Relaxed structures: In0.6875Ga0.3125As/InAs on In0.75Al0.25As(001)

Each layer is strained to the substrate's lattice, and an alloy is one quasirandom cell.

A superlattice of the two layers (As48Ga6In42), relaxed in r2SCAN:
96
Lattice="8.4584 0 0 0 8.4584 0 0 0 36.383" pbc="T T T"
In 0.005 0.006 0.725
Ga 4.227 0.006 0.687
In 0.005 4.225 0.661
In 4.225 4.225 0.656
As 6.225 0.016 2.141
As 2.236 0.006 2.158
As 2.118 4.227 2.192
As 6.342 4.214 2.173
In 2.159 2.119 3.731
In 6.3 2.119 3.728
In 2.162 6.343 3.717
In 6.303 6.341 3.671
As 8.457 2.107 5.217
As 8.44 6.355 5.168
As 4.23 2.223 5.344
As 4.257 6.243 5.296
In 8.434 4.253 6.735
In 4.251 8.442 6.734
In 8.43 8.439 6.731
Ga 4.25 4.256 6.756
As 6.237 4.23 8.243
As 2.217 4.328 8.156
As 2.112 8.362 8.216
As 6.339 0.003 8.303
In 2.149 2.123 9.606
Ga 6.302 2.116 9.618
Ga 2.152 6.342 9.593
Ga 6.31 6.344 9.603
As 0.002 6.317 10.873
As 8.357 2.139 10.962
As 4.231 6.427 10.997
As 4.324 2.026 11.087
In 8.44 8.432 12.433
In 4.251 4.251 12.496
In 8.434 4.255 12.487
Ga 4.254 8.433 12.469
As 6.255 8.429 13.917
As 2.208 8.454 13.869
As 2.111 4.228 13.993
As 6.346 4.247 14.045
In 2.135 2.079 15.482
In 6.325 2.076 15.497
In 2.135 6.374 15.486
In 6.325 6.373 15.545
As 0.005 2.084 17.015
As 0.016 6.37 17.034
As 4.225 2.103 17.058
As 4.213 6.35 17.077
In 0.005 4.222 18.545
In 0.007 0.003 18.603
In 4.224 0.003 18.615
In 4.224 4.222 18.6
As 6.348 0 20.142
As 2.1 4.224 20.128
As 6.358 4.226 20.116
As 2.112 0.002 20.155
In 2.111 2.12 21.688
In 6.348 2.119 21.677
In 2.111 6.336 21.681
In 6.349 6.337 21.674
As 4.232 2.117 23.222
As 8.456 2.115 23.23
As 4.232 6.341 23.219
As 8.457 6.342 23.227
In 4.231 4.229 24.767
In 8.457 4.23 24.77
In -0.001 8.457 24.772
In 4.231 8.457 24.768
As 2.114 0 26.317
As 6.345 0 26.319
As 2.115 4.229 26.308
As 6.344 4.229 26.311
In 2.112 2.12 27.858
In 6.347 2.12 27.859
In 2.112 6.338 27.858
In 6.347 6.338 27.859
As 0 2.132 29.412
As 4.229 2.123 29.396
As 0 6.327 29.41
As 4.23 6.336 29.395
In 0 -0.001 30.928
In 4.23 -0.001 30.922
In 0 4.23 30.991
In 4.23 4.23 30.951
As 6.342 0 32.462
As 2.136 4.232 32.523
As 6.323 4.231 32.526
As 2.118 8.457 32.458
In 2.138 2.086 34.03
In 6.322 2.086 34.037
In 2.138 6.374 34.038
In 6.322 6.374 34.041
As 0.004 2.097 35.536
As 0.002 6.363 35.547
As 4.226 2.005 35.619
As 4.228 6.454 35.629
